Relaxed structures: amorphous SiO2/HfO2 with an oxide layer of 50% Tm and 50% W

Each slab has the added oxide between SiO2 below and HfO2 above. Learned potentials melted, quenched and relaxed it. DFT then relaxed only its middle, for up to 12 steps.

A slab (Hf24O114Si24Tm4W4), relaxed in r2SCAN:
170
Lattice="10.5 0 0 0 10.5 0 0 0 30" pbc="T T F"
O 4.976 3.59 5.324
O 7.311 4.863 5.376
O 5.118 6.359 5.385
O 6.064 8.851 5.437
O 5.819 0.955 5.526
O 8.697 2.614 5.631
O 8.28 0.032 5.657
O 0.345 1.408 5.703
O 3.318 1.573 5.803
Si 5.746 4.946 5.841
O 3.46 8.271 6.04
Si 4.845 2.131 6.077
O 9.864 5.05 6.134
Si 5.002 7.804 6.114
Si 6.719 10.214 6.061
Si 9.296 1.217 6.207
Si 8.514 4.124 6.188
Si 1.825 1.175 6.381
O 1.703 10.051 6.386
O 1.164 7.209 6.592
Si 2.095 8.552 6.867
Si 0.31 5.913 7.166
O 5.679 4.941 7.474
O 5.481 2.404 7.587
O 1.847 2.175 7.669
O 7.958 3.794 7.685
O 5.318 7.782 7.714
O 6.62 9.999 7.699
O 9.252 0.925 7.836
O 1.253 4.799 7.898
Si 6.4 3.652 8.158
O 9.771 6.56 8.191
O 2.117 8.838 8.465
Si 1.799 3.466 8.647
Si 5.643 9.071 8.648
O 8.858 8.914 8.865
O 4.357 10.012 8.966
Si 8.988 0.013 9.187
Si 8.957 7.348 9.296
O 3.164 3.917 9.468
O 7.555 6.526 9.47
O 0.608 3.144 9.642
Si 2.937 9.571 9.657
O 6.467 3.584 9.76
O 10.278 0.223 10.102
O 7.703 0.368 10.148
O 5.037 5.852 10.133
O 6.032 8.431 10.062
O 2.294 0.4 10.32
Si 6.258 6.865 10.393
Si 3.878 4.798 10.684
O 9.717 7.132 10.703
O 8.862 2.979 10.773
O 2.927 8.406 10.788
Si 7.321 3.233 11.067
Si 10.427 3.238 11.065
Si 0.915 0.514 11.207
O 2.758 5.834 11.263
Si 7.227 0.439 11.724
O 0.065 4.712 11.719
O 6.657 2.003 11.85
Si 2.459 7.295 11.843
O 0.608 2.008 11.875
O 4.436 3.911 11.891
Si 10.208 6.271 11.969
O 6.673 6.845 11.973
O 7.244 4.357 12.264
O 6.041 10.044 12.292
O 0.907 9.993 12.417
O 0.971 7.121 12.48
O 8.396 0.241 12.845
Si 7.469 5.841 12.935
O 9.011 6.27 13.082
O 3.295 7.754 13.181
Tm 5.468 3.552 13.667
Tm 10.103 10.281 14.035
Tm 6.475 10.019 14.325
O 6.767 5.514 14.362
O 5.734 7.918 14.455
O 6.143 1.708 14.684
W 3.07 8.671 14.75
O 4.34 5.059 14.8
O 4.128 10.059 14.81
O 0.193 1.598 15.013
O 1.418 9.159 15.041
W 5.314 6.466 15.397
O 8.46 9.542 15.389
O 3.61 7.423 15.948
O 8.551 2.581 16.312
Hf 6.642 2.013 16.594
W 10.211 2.024 16.681
O 5.732 3.596 16.888
O 0.724 3.426 17.035
O 5.995 6.71 16.982
O 10.401 0.212 17.239
O 10.382 7.479 17.181
Hf 9.142 8.903 17.21
O 5.995 0.156 17.282
O 7.614 8.498 18.494
O 7.089 1.889 18.745
O 9.786 2.129 18.761
O 1.899 5.499 18.832
O 4.593 1.744 18.912
O 7.213 5.535 18.93
O 1.972 9.058 18.861
O 1.829 1.928 18.98
O 9.929 5.42 19.027
O 4.614 5.643 18.973
O 4.969 9.112 19.033
W 5.784 0.341 19.137
Tm 5.872 3.87 19.078
Hf 0.675 7.141 19.077
O 9.969 9.081 19.12
Hf 0.734 3.808 19.198
Hf 6.025 7.139 19.17
Hf 0.802 0.189 19.355
O 7.26 0.078 20.316
Hf 8.535 2.037 20.392
Hf 8.518 5.434 20.446
Hf 3.265 5.532 20.424
Hf 3.308 8.942 20.428
Hf 3.23 2.031 20.495
Hf 8.515 8.853 20.476
O 7.427 3.67 20.645
O 2.139 7.267 20.634
O 2.116 3.774 20.683
O 2.192 0.197 20.823
O 7.332 7.248 20.765
O 9.903 7.233 20.839
O 4.724 0.284 20.853
O 9.867 0.341 20.883
O 9.936 3.627 20.875
O 4.595 3.679 20.864
O 4.672 7.294 20.878
O 3.508 1.985 22.561
O 8.759 1.981 22.56
O 3.51 5.478 22.555
O 8.758 5.483 22.555
O 3.508 8.995 22.553
O 8.756 8.993 22.551
O 6.034 1.98 22.749
O 0.781 8.985 22.749
O 0.783 1.984 22.759
O 0.78 5.481 22.752
O 6.032 5.476 22.756
O 6.03 8.98 22.753
Hf 4.915 0.231 23.041
Hf 10.165 0.233 23.044
Hf 4.915 3.727 23.046
Hf 10.167 3.73 23.047
Hf 4.92 7.229 23.043
Hf 10.168 7.233 23.039
Hf 2.251 1.982 24.146
Hf 7.498 1.978 24.142
Hf 2.253 5.481 24.138
Hf 7.503 5.477 24.141
Hf 2.252 8.985 24.136
Hf 7.503 8.982 24.138
O 3.541 0.233 24.515
O 8.79 0.23 24.516
O 3.543 3.732 24.519
O 8.79 3.732 24.515
O 3.545 7.234 24.508
O 8.795 7.234 24.508
O 1.099 0.23 24.57
O 6.347 0.231 24.567
O 1.102 3.734 24.573
O 6.351 3.726 24.571
O 1.106 7.233 24.561
O 6.356 7.228 24.567

A slab (Hf24O114Si24Tm4W4), relaxed in r2SCAN:
170
Lattice="10.5 0 0 0 10.5 0 0 0 31" pbc="T T F"
O 4.485 0.013 5.282
O 4.401 7.62 5.345
O 4.502 2.638 5.828
O 2.312 8.982 5.922
Si 3.951 9.093 5.881
O 3.802 5.15 6.024
Si 5.057 1.201 6.279
O 6.688 1.162 6.444
Si 4.222 6.594 6.625
O 2.048 3.235 6.656
Si 3.596 3.694 6.673
O 0.42 6.954 7.059
Si 1.615 8.083 7.131
O 8.996 0.065 7.331
O 10.227 4.294 7.282
O 4.698 9.013 7.345
O 5.656 6.439 7.368
O 2.917 7.122 7.54
O 8.428 6.353 7.557
Si 7.608 0.792 7.76
O 4.47 0.941 7.796
Si 0.862 3.185 7.757
Si 9.959 5.845 7.798
O 0.477 1.61 7.939
O 0.916 9.347 7.932
Si 10.395 0.1 8.193
O 4.059 3.789 8.22
Si 6.963 6.134 8.26
Si 5.059 10.08 8.492
O 8.03 2.126 8.632
O 6.933 4.547 8.55
O 6.671 10.283 8.659
O 1.39 3.783 9.183
O 10.135 5.673 9.389
Si 7.129 3.228 9.51
Si 4.218 3.13 9.62
O 9.902 10.312 9.705
O 5.696 2.514 9.754
O 7.128 6.897 9.757
O 4.324 9.553 9.788
O 3.195 1.954 9.95
Si 0.461 4.576 10.239
O 3.929 4.371 10.632
O 10.134 3.419 11.005
O 7.497 3.59 11.091
O 7.957 9.084 11.062
Si 9.217 10.105 11.149
Si 7.814 7.443 11.175
O 1.18 1.271 11.324
O 2.137 9.011 11.303
Si 3.747 9.308 11.279
Si 2.761 1.531 11.433
O 1.129 5.474 11.409
O 9.377 6.968 11.462
O 9.014 1.153 11.683
O 3.71 0.34 11.88
Si 10.354 2.064 11.867
O 4.524 8.139 11.998
Si 3.897 4.167 12.223
Si 0.115 6.408 12.333
O 10.233 9.547 12.259
O 3.056 2.783 12.494
O 7.091 6.907 12.54
Si 6.844 3.442 12.606
O 5.458 4.346 12.634
Si 1.214 9.073 12.643
O 6.29 1.904 12.888
O 1.027 7.518 13.064
O 3.246 5.279 13.151
O 0.294 2.374 13.387
Tm 5.015 6.682 13.385
O 10.109 5.407 13.486
O 7.593 4.049 13.889
O 7.387 9.93 13.92
O 1.756 9.994 13.887
O 4.761 10.052 13.894
Tm 1.464 4.326 14.089
W 6.224 0.61 14.267
Tm 8.271 6.205 14.401
O 3.666 7.487 14.85
Hf 0.917 1.21 15.024
O 7.419 1.74 15.276
O 9.212 7.779 15.293
O 6.254 6.301 15.386
Hf 3.574 9.55 15.441
O 2.021 2.808 15.479
O 1.641 5.728 15.534
O 4.833 3.251 15.746
O 9.829 2.329 15.833
O 5.185 0.582 16.015
Si 2.654 6.825 15.995
O 10.162 10.433 15.991
Tm 6.797 3.699 16.06
O 2.481 0.511 16.215
O 1.935 8.274 16.352
O 8.448 5.093 16.647
Hf 10.379 8.469 16.615
W 8.713 1.138 16.707
O 7.719 10.127 16.729
Hf 3.6 2.212 16.788
O 4.837 8.77 16.834
O 3.685 6.242 17.142
Hf 5.658 7 17.174
O 10.434 6.677 17.481
O 7.362 2.157 17.701
Hf 5.912 10.212 17.976
O 3.171 3.787 18.068
O 5.804 4.909 18.128
W 9.441 5.368 18.172
O 9.695 1.246 18.298
O 6.833 8.102 18.316
O 4.476 1.215 18.406
O 0.646 4.625 18.448
O 9.749 8.998 18.474
W 4.17 5.037 18.919
O 1.731 1.497 19.003
O 8.946 3.74 19.172
O 8.623 6.431 19.349
Hf 0.457 2.939 19.421
O 4.392 6.818 19.412
O 2.053 9.45 19.394
O 4.808 9.516 19.52
O 7.414 10.443 19.454
Hf 0.377 10.331 19.631
Hf 7.9 1.92 19.731
Hf 8.181 8.429 19.882
Hf 3.336 0.412 20.037
O 3.996 4.428 20.564
O 9.705 1.716 20.7
O 6.537 2.349 20.946
Hf 4.797 8.115 21.005
O 9.636 9.423 20.976
O 1.182 3.451 21.168
O 6.79 8.029 21.367
O 1.449 0.454 21.458
O 3.852 1.877 21.535
O 3.838 9.769 21.762
O 9.308 7.042 21.893
O 3.574 7.16 22.196
Hf 3.007 3.628 22.411
Hf 0.256 1.923 22.468
Hf 5.65 1.79 22.707
Hf 10.344 5.517 22.821
Hf 10.19 8.857 22.842
O 6.287 5.764 22.881
O 6.413 10.355 22.888
O 1.868 5.225 23.033
Hf 2.772 0.134 23.268
O 9.962 3.559 23.314
Hf 7.634 7.178 23.349
O 9.92 0.391 23.411
O 2.02 2.062 23.44
O 4.654 3.686 23.542
O 7.442 2.266 23.606
O 1.486 9.189 23.572
O 0.4 7.1 23.819
Hf 2.491 7.258 23.823
O 8.576 8.857 23.967
O 4.488 0.877 24.092
O 8.698 5.599 24.055
Hf 8.21 0.515 24.526
O 3.608 8.991 24.523
Hf 5.528 9.442 24.505
Hf 5.295 5.399 24.565
Hf 8.334 3.642 24.74
O 6.093 7.47 24.675
O 3.541 6.131 25.067
O 6.68 4.401 25.539
O 8.932 1.986 25.645
O 6.768 10.323 25.696

A slab (Hf24O114Si24Tm4W4), relaxed in r2SCAN:
170
Lattice="10.5 0 0 0 10.5 0 0 0 30" pbc="T T F"
O 0.985 2.749 5.42
O 1.237 5.369 5.546
O 4.037 5.784 5.618
O 2.121 0.061 5.794
O 10.129 0.573 5.795
O 2.299 7.861 5.772
O 9.185 4.072 6.003
Si 1.067 1.28 6.129
Si 0.334 4.105 6.117
O 6.572 4.59 6.106
Si 2.515 6.272 6.095
O 8.583 8.67 6.099
O 7.373 2.01 6.182
O 6.233 7.219 6.166
Si 5.492 5.781 6.432
Si 7.741 3.559 6.633
O 6.373 9.893 6.639
Si 1.964 9.177 6.669
Si 9.562 9.841 6.707
Si 7.108 8.425 6.798
Si 7.122 0.737 7.197
O 0.416 9.106 7.219
O 8.574 0.166 7.724
O 1.441 1.63 7.698
O 0.587 4.054 7.718
O 2.531 6.176 7.712
O 5.068 5.57 7.992
O 2.905 9.26 7.995
O 7.752 3.458 8.289
O 3.155 3.699 8.262
Si 1.657 3.068 8.434
O 7.347 8.009 8.358
O 6.284 1.317 8.453
Si 3.575 5.255 8.546
Si 7.015 2.464 9.402
O 4.968 8.379 9.39
Si 3.622 9.262 9.462
Si 6.523 8.149 9.751
O 3.947 0.258 9.995
O 0.152 0.357 10.003
O 1.262 2.833 9.957
Tm 0.497 8.874 9.959
O 3.382 5.699 10.063
O 6.022 3.338 10.322
O 7.938 1.535 10.406
O 2.464 8.655 10.388
O 7.154 9.472 10.435
O 6.765 6.783 10.561
Si 0.724 1.6 10.876
Si 7.662 0.21 11.32
O 8.908 5.088 11.259
Si 3.58 0.713 11.536
O 8.937 7.662 11.514
Si 7.944 6.299 11.591
O 1.98 0.95 11.675
Si 3.21 5.592 11.709
O 4.249 2.127 11.818
Si 5.304 3.338 11.805
O 10.306 2.271 12.028
O 1.807 4.891 12.033
O 4.532 4.7 12.099
O 0.612 8.668 12.09
O 8.997 10.199 12.196
O 6.541 0.502 12.424
O 3.235 7.017 12.465
Tm 10.414 4.46 12.645
Si 9.569 8.694 12.579
O 3.901 10.019 12.557
O 6.393 3.009 12.973
O 7.301 6.14 13.038
Hf 2.478 8.768 13.088
Si 6.579 1.548 13.677
Tm 10.249 1.193 13.984
O 9.464 8.435 14.123
O 1.346 10.279 14.179
O 8.03 1.318 14.38
O 0.251 3.262 14.508
O 10.098 5.858 14.477
Si 6.859 5.922 14.604
O 5.398 1.171 14.716
O 5.282 6.083 14.699
O 2.573 8.237 14.989
O 7.341 4.511 15.242
Si 9.446 7.174 15.217
O 7.836 7.007 15.392
O 10.042 0.138 15.925
O 1.835 5.332 15.864
Tm 3.69 6.566 15.904
W 0.418 4.324 16.043
Hf 1.447 9.746 16.144
O 3.154 0.488 16.199
O 3.963 3.186 16.175
Hf 8.168 0.738 16.448
W 4.577 1.62 16.406
O 10.265 7.789 16.511
O 9.192 2.543 16.626
O 6.588 2.125 16.761
O 5.405 7.511 16.826
O 6.886 9.697 16.942
Hf 7.631 3.865 17.083
O 9.613 5.136 17.052
O 1.095 3.163 17.212
O 2.43 8.299 17.485
O 7.971 7.224 18.031
W 6.514 8.267 17.98
O 1.06 0.406 18.195
O 4.661 1.404 18.241
O 3.806 5.911 18.17
O 8.642 0.682 18.389
O 6.56 4.942 18.402
Hf 10.224 2.089 18.468
Hf 9.964 7.199 18.619
O 1.297 6.292 18.906
O 8.591 3.345 18.954
W 3.074 7.503 18.973
O 4.732 8.226 19.051
O 9.953 8.892 19.628
O 6.967 8.945 19.654
O 0.579 3.244 19.812
Hf 4.946 5.112 19.841
O 3.444 3.657 19.976
Hf 4.774 1.899 20.15
Hf 1.291 10.333 20.106
Hf 1.706 4.696 20.156
Hf 7.886 4.715 20.183
O 9.52 5.96 20.202
O 2.25 8.602 20.169
Hf 8.249 10.317 20.15
O 6.043 3.492 20.378
O 10.061 0.918 20.568
O 2.945 0.971 20.609
O 6.548 0.954 20.614
O 3.234 6.243 20.599
O 6.479 6.162 20.654
O 1.239 4.952 22.265
O 4.749 4.957 22.261
O 8.246 4.957 22.267
O 1.241 10.201 22.263
O 4.75 10.204 22.261
O 8.252 10.204 22.257
O 1.244 2.225 22.463
O 4.747 2.228 22.453
O 8.245 2.231 22.455
O 1.254 7.478 22.46
O 4.753 7.481 22.451
O 8.256 7.478 22.46
Hf 2.997 1.113 22.748
Hf 6.498 1.113 22.742
Hf 9.993 1.111 22.746
Hf 3.003 6.364 22.747
Hf 6.503 6.364 22.747
Hf 10.003 6.361 22.753
Hf 1.245 3.696 23.848
Hf 4.748 3.698 23.842
Hf 8.245 3.697 23.848
Hf 1.254 8.946 23.849
Hf 4.756 8.946 23.843
Hf 8.256 8.949 23.844
O 2.995 4.988 24.214
O 6.494 4.989 24.22
O 9.997 4.986 24.225
O 3 10.237 24.216
O 6.507 10.237 24.212
O 9.998 10.235 24.218
O 2.999 2.548 24.273
O 6.495 2.547 24.271
O 9.991 2.544 24.275
O 3.009 7.796 24.275
O 6.503 7.797 24.273
O 10.008 7.793 24.28

A slab (Hf24O114Si24Tm4W4), relaxed in r2SCAN:
170
Lattice="10.5 0 0 0 10.5 0 0 0 30" pbc="T T F"
O 5.09 1.649 5.284
O 2.459 2.173 5.3
O 3.092 10.142 5.267
O 7.808 2.2 5.549
O 2.63 7.328 5.574
Si 3.602 1.123 5.77
O 6.095 4.151 5.811
O 10.441 2.784 5.864
O 9.418 0.23 6.028
Si 6.279 2.517 6.001
O 2.141 4.635 5.957
O 0.182 6.115 6.02
Si 3.26 8.761 6.117
Si 1.507 3.139 6.197
Si 9.194 1.832 6.326
Si 1.749 6.162 6.35
O 4.846 8.746 6.341
O 8.343 5.433 6.457
O 9.32 8.074 6.584
Si 6.777 5.261 6.801
O 6.265 6.781 6.756
O 7.219 9.412 6.879
Si 9.443 6.507 6.956
Si 8.832 9.543 6.98
Si 6.088 8.315 7.247
O 3.617 1.126 7.4
O 6.202 2.205 7.6
O 2.619 8.9 7.595
O 1.699 2.822 7.791
O 8.988 1.961 7.95
O 1.749 6.509 7.957
O 6.53 4.688 8.301
Si 3.077 2.262 8.428
O 4.138 3.494 8.528
O 9.324 9.931 8.479
O 9.465 6.393 8.587
Si 5.746 3.326 8.678
Si 2.61 7.685 8.669
O 5.972 8.357 8.879
O 3.969 6.852 8.983
Si 9.134 0.895 9.183
O 7.758 0.803 10.043
O 2.977 1.79 9.958
Si 5.169 7.357 9.952
O 2.004 8.296 10.013
Si 9.05 6.194 10.1
O 6.146 3.251 10.232
O 10.285 1.321 10.308
O 8.258 4.824 10.482
O 5.844 5.957 10.523
O 8.103 7.422 10.566
Si 6.699 4.663 10.859
O 10.348 6.115 11.063
O 4.679 8.112 11.252
Si 7.465 0.468 11.596
Si 3.23 1.763 11.561
Tm 2.833 8.836 11.822
O 7.168 9.429 11.908
O 3.555 0.294 11.988
O 6.305 1.398 12.148
Si 7.942 8.042 12.065
W 0.11 1.271 12.216
O 1.796 2.289 12.207
O 4.235 2.889 12.277
O 8.815 0.852 12.407
O 6.635 4.188 12.463
Si 10.469 6.883 12.463
O 9.512 8.2 12.528
O 0.874 10.264 12.524
Si 5.777 2.765 12.769
O 1.501 7.238 12.767
O 7.282 7.01 13.117
O 10.427 2.23 13.786
O 10.069 5.957 13.795
Tm 7.981 5.55 14.29
O 6.043 2.705 14.355
O 2.766 8.661 14.436
O 3.275 1.023 14.69
Tm 1.779 2.576 14.723
O 7.196 10.268 14.682
Tm 1.508 6.812 14.805
O 2.281 4.734 14.958
O 0.894 0.02 15.476
W 2.553 10.102 15.473
O 4.336 6.232 15.8
O 6.712 4.82 16.053
Si 3.444 4.922 16.084
O 0.154 7.783 16.077
O 8.123 6.873 16.168
Hf 6.031 2.894 16.265
W 6.711 10.201 16.295
O 5.307 0.83 16.418
O 4.175 3.54 16.358
O 5.888 8.56 16.417
Si 9.258 7.855 16.816
O 7.643 1.543 16.898
O 1.91 2.133 16.887
Hf 6.03 6.584 16.903
O 8.398 9.287 17.133
O 3.066 9.422 17.138
O 2.546 5.311 17.413
O 6.235 3.283 18.504
O 9.573 7.604 18.453
O 4.666 6.006 18.565
Hf 2.181 2.016 18.731
O 6.776 7.333 18.737
O 1.167 0.122 18.784
O 6.483 10.386 18.763
Hf 7.607 1.793 18.858
O 1.279 3.958 18.974
Hf 2.617 9.184 19.03
O 1.988 7.118 19.104
Hf 8.032 8.905 19.241
W 2.748 5.317 19.258
O 3.608 3.488 19.363
O 8.853 0.311 19.52
O 3.62 0.602 19.488
O 9.05 2.924 19.476
O 4.247 8.662 20.087
Hf 5.415 3.79 20.272
Hf 5.483 6.987 20.272
Hf 0.103 7.144 20.274
Hf 0.062 0.058 20.439
Hf 10.387 3.896 20.429
O 9.442 5.604 20.436
Hf 5.292 10.446 20.352
O 1.059 1.91 20.748
O 6.315 1.872 20.72
O 3.971 5.506 20.727
O 9.416 8.73 20.718
O 6.572 5.326 20.841
O 1.473 5.452 20.837
O 1.429 8.985 20.811
O 6.653 8.844 20.872
O 0.188 0.145 22.484
O 5.437 0.14 22.495
O 0.183 3.641 22.484
O 5.433 3.635 22.497
O 0.185 7.142 22.485
O 5.434 7.131 22.497
O 2.717 0.14 22.679
O 7.966 0.138 22.689
O 2.713 3.644 22.682
O 7.96 3.635 22.697
O 2.715 7.142 22.681
O 7.963 7.137 22.692
Hf 1.6 1.891 22.963
Hf 6.849 1.885 22.984
Hf 1.599 5.392 22.965
Hf 6.849 5.386 22.983
Hf 1.6 8.892 22.965
Hf 6.852 8.887 22.979
Hf 4.183 0.138 24.076
Hf 9.441 0.139 24.074
Hf 4.182 3.639 24.078
Hf 9.441 3.636 24.076
Hf 4.182 7.138 24.078
Hf 9.439 7.138 24.075
O 0.236 1.891 24.441
O 0.235 5.389 24.442
O 0.234 8.894 24.44
O 5.478 8.888 24.447
O 3.036 1.891 24.492
O 5.479 1.885 24.456
O 8.293 1.885 24.509
O 3.036 5.392 24.497
O 5.479 5.384 24.456
O 8.294 5.389 24.506
O 3.035 8.89 24.5
O 8.293 8.889 24.506

A slab (Hf24O114Si24Tm4W4), relaxed in r2SCAN:
170
Lattice="10.5 0 0 0 10.5 0 0 0 30" pbc="T T F"
O 4.387 8.602 5.315
O 2.157 7.042 5.455
O 7.006 9.18 5.48
O 1.742 9.541 5.533
O 4.971 0.527 5.725
O 9.665 8.575 5.742
Si 2.89 8.423 5.89
Si 5.517 9.542 6.032
O 10.315 5.756 6.135
O 5.868 2.868 6.17
O 2.182 4.626 6.194
O 7.888 6.806 6.239
O 10.125 0.453 6.263
O 8.047 4.34 6.339
Si 8.16 8.385 6.314
Si 1.388 6 6.432
Si 0.329 9.527 6.353
O 3.144 2.26 6.478
Si 4.702 1.822 6.636
O 0.4 2.81 6.653
Si 8.85 5.644 6.803
Si 1.938 3.24 6.957
Si 7.188 3.207 7.061
Si 9.874 1.693 7.234
O 8.286 2.009 7.217
O 3.113 8.473 7.507
O 5.635 9.435 7.645
O 8.072 8.752 7.908
O 0.643 9.047 7.89
O 1.496 6.551 7.964
O 4.987 1.571 8.229
O 8.966 5.626 8.427
Si 1.843 8.073 8.431
O 1.97 3.516 8.542
O 6.578 3.609 8.531
O 10.328 1.296 8.719
Si 6.776 9.222 8.772
Si 5.565 2.629 9.336
O 6.118 8.054 9.669
O 7.171 10.38 9.8
O 4.161 3.134 9.976
Si 2.541 3.171 9.984
Si 9.077 6.172 9.987
O 1.9 8.051 10.015
O 9.695 7.715 10.06
Si 0.281 1.091 10.268
O 4.914 5.784 10.286
O 1.7 1.905 10.524
O 6.461 2.156 10.576
O 0.488 10.03 10.61
O 7.573 6.194 10.666
Si 6.094 6.854 10.715
Si 0.475 8.423 10.774
O 10.055 5.299 10.907
O 2.482 4.507 10.964
Si 6.55 0.63 11.104
O 9.697 1.59 11.359
Si 3.965 5.149 11.427
O 5.152 0.203 11.714
O 5.555 7.354 12.185
O 3.228 6.356 12.317
O 0.729 7.825 12.253
O 7.542 0.515 12.408
Tm 0.954 5.6 12.375
O 4.792 4.266 12.465
Si 9.131 0.863 12.722
O 9.933 10.096 13.201
O 1.152 3.513 13.272
O 3.633 9.205 13.521
W 4.209 7.435 13.614
Tm 5.216 0.394 13.784
O 9.073 2.001 13.898
Tm 1.282 9.264 13.866
O 1.715 0.901 14.046
O 3.894 2.204 14.088
O 8.16 4.505 14.277
O 5.908 8.762 14.336
O 6.484 2.527 14.365
Hf 4.95 4.041 14.42
O 0.031 5.874 14.383
W 2.058 2.584 14.463
O 5.114 6.153 14.592
O 2.661 7.14 14.608
Si 8.023 2.913 14.686
O 8.094 7.047 14.774
O 3.036 4.352 14.907
Si 9.03 5.709 14.942
W 7.142 8.402 15.644
O 7.871 10.064 15.632
O 0.578 9.438 15.803
Tm 1.632 5.598 16.046
O 4.989 0.59 16.104
O 1.339 2.76 16.146
O 8.437 2.842 16.281
O 5.091 3.45 16.51
O 9.281 5.313 16.508
O 5.877 7.968 16.837
Hf 9.688 9.995 16.855
O 8.525 8.187 17.065
W 4.951 1.873 17.31
O 1.304 7.171 17.257
Si 8.73 4.017 17.38
O 10.43 1.027 17.954
O 2.364 4.387 18.095
O 3.338 1.727 18.194
O 7.402 4.392 18.183
O 6.36 1.657 18.336
Hf 1.332 2.562 18.324
O 10.044 3.771 18.367
O 3.273 9.408 18.54
O 10.2 9.058 18.688
O 6.73 9.526 18.739
Hf 5.015 8.289 18.787
Hf 1.738 7.96 18.931
O 3.595 6.858 19.083
Hf 8.224 8.049 19.066
O 6.441 6.956 19.442
O 8.897 6.306 19.638
Hf 3.031 5.087 19.88
O 1.484 1.28 19.96
Hf 6.855 5.052 19.982
Hf 10.227 0.14 20.067
O 8.561 1.206 20.118
O 1.281 6.344 20.072
Hf 3.27 0.227 20.154
Hf 6.734 0.439 20.17
Hf 10.223 4.957 20.163
O 4.955 4.392 20.306
O 4.908 1.267 20.425
O 1.452 3.798 20.465
O 4.891 9.178 20.585
O 8.531 9.198 20.639
O 1.505 9.277 20.589
O 8.465 3.994 20.668
O 3.217 5.141 22.222
O 6.719 5.138 22.221
O 10.216 5.14 22.221
O 3.224 10.386 22.217
O 6.718 10.39 22.22
O 10.225 10.392 22.216
O 3.22 2.613 22.408
O 6.715 2.612 22.412
O 10.217 2.615 22.415
O 3.218 7.862 22.418
O 6.722 7.86 22.409
O 10.214 7.864 22.415
Hf 1.468 3.73 22.701
Hf 4.967 3.732 22.703
Hf 8.466 3.73 22.703
Hf 1.467 8.978 22.7
Hf 4.971 8.978 22.701
Hf 8.467 8.98 22.7
Hf 3.22 1.142 23.799
Hf 6.717 1.145 23.803
Hf 10.219 1.143 23.801
Hf 3.215 6.392 23.808
Hf 6.718 6.394 23.805
Hf 10.213 6.393 23.806
O 1.472 2.288 24.224
O 4.965 2.293 24.231
O 8.466 2.293 24.23
O 1.465 5.096 24.177
O 4.965 5.1 24.178
O 8.465 5.1 24.176
O 1.462 7.539 24.23
O 4.971 7.541 24.229
O 8.464 7.544 24.235
O 1.472 10.347 24.172
O 4.971 10.35 24.174
O 8.472 10.353 24.168
